Relaxed structures from a DFT study of a vacancy of P in InP (F-43m)

They can include metastable forms, forms that only their symmetry keeps from distorting, and reference structures, such as a clean host or a free molecule. Many lattices were held, and may come from another functional. Learned potentials proposed many of the starting structures, and made any amorphous part.

A supercell with the defect (108 In and 107 P atoms, charge +1), relaxed in r2SCAN:
215
Lattice="0 0 17.7201 0 17.7203 0 -17.7203 0 0" pbc="T T T"
In -8.865 2.966 0.001
In -2.985 2.965 0.019
In -5.912 5.906 0.003
In -14.782 8.868 0
In -8.847 8.873 0.001
In -2.96 8.86 0.001
In -11.808 11.818 0.001
In -5.876 11.852 0.007
In -14.729 14.78 0.011
In -8.855 14.773 0.007
In -2.829 15.093 0.317
P -16.229 13.275 1.448
P -4.388 1.413 1.475
P -16.239 1.48 1.502
P -10.332 1.48 1.478
P -13.288 4.434 1.482
P -7.362 4.408 1.483
P -1.479 4.429 1.471
P -16.247 7.383 1.476
P -10.324 7.383 1.477
P -4.432 7.383 1.476
P -13.284 10.329 1.47
P -1.476 10.334 1.478
P -7.361 10.356 1.477
P -10.33 13.286 1.477
P -4.387 13.361 1.472
P -13.254 16.243 1.477
P -7.374 16.246 1.474
In -2.829 17.403 2.626
In -5.873 2.913 2.947
In -2.956 5.906 2.948
In -2.982 11.802 2.921
In -14.729 17.709 2.941
In -8.855 17.713 2.947
In -0.046 2.936 2.969
In -11.81 2.952 2.953
In -14.78 5.901 2.954
In -8.849 5.892 2.952
In -11.812 8.847 2.957
In -5.909 8.856 2.957
In -0.003 8.853 2.955
In -14.743 11.785 2.967
In -8.864 11.803 2.957
In -5.923 14.749 2.971
In -11.792 14.755 2.965
In -17.541 14.563 3.157
P -1.539 1.319 4.267
P -13.293 1.478 4.431
P -7.378 1.469 4.422
P -16.261 4.411 4.42
P -10.337 4.427 4.429
P -4.419 4.412 4.417
P -13.298 7.373 4.429
P -7.377 7.372 4.431
P -1.478 7.378 4.429
P -16.246 10.331 4.432
P -10.339 10.325 4.434
P -4.433 10.339 4.431
P -13.286 13.286 4.434
P -7.4 13.279 4.441
P -10.33 16.243 4.434
P -4.387 16.248 4.359
P -16.229 16.272 4.446
P -1.523 13.262 4.459
In -2.943 2.868 5.819
In -11.808 -0.001 5.902
In -0.05 0.021 5.889
In -8.852 2.95 5.899
In -14.777 2.952 5.905
In -11.812 5.904 5.907
In -5.895 5.891 5.901
In -0.009 5.892 5.905
In -14.767 8.85 5.912
In -8.854 8.85 5.909
In -2.958 8.853 5.9
In -17.715 11.785 5.935
In -11.809 11.802 5.918
In -5.913 11.81 5.911
In -14.743 14.753 5.935
In -8.864 14.763 5.918
In -2.983 14.799 5.918
In -5.876 17.714 5.868
P -1.498 4.381 7.333
P -16.262 1.468 7.364
P -10.334 1.476 7.379
P -4.421 1.468 7.365
P -13.295 4.426 7.377
P -7.38 4.426 7.378
P -16.251 7.373 7.382
P -10.338 7.381 7.384
P -4.428 7.375 7.38
P -13.295 10.33 7.39
P -7.382 10.331 7.389
P -1.49 10.326 7.394
P -16.246 13.288 7.389
P -10.339 13.286 7.395
P -4.433 13.289 7.381
P -7.361 16.244 7.364
P -1.476 16.243 7.386
P -13.283 16.251 7.391
In -8.847 -0.001 8.847
In -5.897 2.951 8.848
In -0.011 2.952 8.844
In -2.95 5.885 8.839
In -14.782 0 8.852
In -2.959 -0.001 8.86
In -11.815 2.953 8.855
In -14.767 5.901 8.861
In -8.857 5.903 8.858
In -17.717 8.853 8.867
In -11.813 8.855 8.865
In -5.899 8.855 8.864
In -14.766 11.808 8.87
In -8.854 11.811 8.87
In -2.958 11.82 8.867
In -11.812 14.763 8.873
In -5.909 14.763 8.864
In -0.003 14.766 8.866
P -13.3 1.475 10.326
P -7.378 1.477 10.33
P -1.479 1.477 10.332
P -16.255 4.426 10.328
P -10.341 4.431 10.331
P -4.429 4.429 10.332
P -13.296 7.382 10.338
P -7.384 7.384 10.336
P -1.49 7.385 10.335
P -16.251 10.338 10.347
P -10.338 10.336 10.339
P -4.428 10.341 10.345
P -13.298 13.291 10.347
P -7.377 13.289 10.348
P -1.478 13.292 10.342
P -16.247 16.244 10.337
P -10.324 16.244 10.338
P -4.432 16.244 10.337
In -11.814 0.005 11.801
In -0.007 0.002 11.809
In -14.767 2.96 11.805
In -8.859 2.959 11.803
In -2.956 2.951 11.807
In -11.813 5.909 11.811
In -5.905 5.911 11.809
In -0.001 5.915 11.805
In -14.766 8.859 11.819
In -8.857 8.863 11.817
In -2.95 8.881 11.835
In -11.812 11.813 11.816
In -5.895 11.819 11.829
In -0.009 11.815 11.828
In -14.78 14.767 11.819
In -8.849 14.768 11.828
In -2.956 14.772 11.814
In -5.911 17.717 11.814
P -16.245 1.477 13.285
P -10.339 1.48 13.278
P -4.437 1.482 13.287
P -13.294 4.433 13.287
P -7.385 4.436 13.284
P -1.486 4.439 13.281
P -16.255 7.392 13.294
P -10.341 7.389 13.289
P -4.429 7.388 13.291
P -13.295 10.343 13.294
P -7.38 10.342 13.294
P -1.498 10.387 13.339
P -16.261 13.3 13.309
P -10.337 13.291 13.293
P -4.419 13.303 13.308
P -13.288 16.239 13.286
P -7.362 16.238 13.312
P -1.479 16.249 13.291
In -14.751 0.013 14.749
In -17.71 2.98 14.74
In -8.865 -0.001 14.754
In -11.805 2.962 14.758
In -5.915 2.957 14.763
In -14.767 5.915 14.761
In -8.859 5.917 14.761
In -2.956 5.913 14.769
In -11.816 8.865 14.767
In -5.897 8.872 14.769
In -0.011 8.876 14.767
In -14.776 11.815 14.768
In -8.852 11.821 14.77
In -11.81 14.767 14.768
In -5.873 14.773 14.808
In -0.045 14.751 14.783
In -2.985 17.702 14.755
In -2.943 11.902 14.852
P -13.286 1.48 16.24
P -7.405 1.489 16.231
P -1.52 1.506 16.213
P -16.245 4.435 16.243
P -10.34 4.442 16.24
P -4.437 4.433 16.238
P -13.3 7.394 16.244
P -7.378 7.39 16.243
P -1.478 7.388 16.243
P -10.334 10.341 16.244
P -13.293 13.289 16.242
P -16.239 16.219 16.24
P -10.332 16.242 16.24
P -16.262 10.356 16.252
P -4.421 10.355 16.252
P -7.378 13.299 16.251
P -4.388 16.245 16.307
P -1.538 13.452 16.401
In -17.59 0.17 17.55
In -11.793 0.012 17.708
In -5.922 0.024 17.696
In -14.751 2.972 17.707
In -11.814 5.919 17.715
In -0.007 5.911 17.718
In -0.05 11.831 17.699
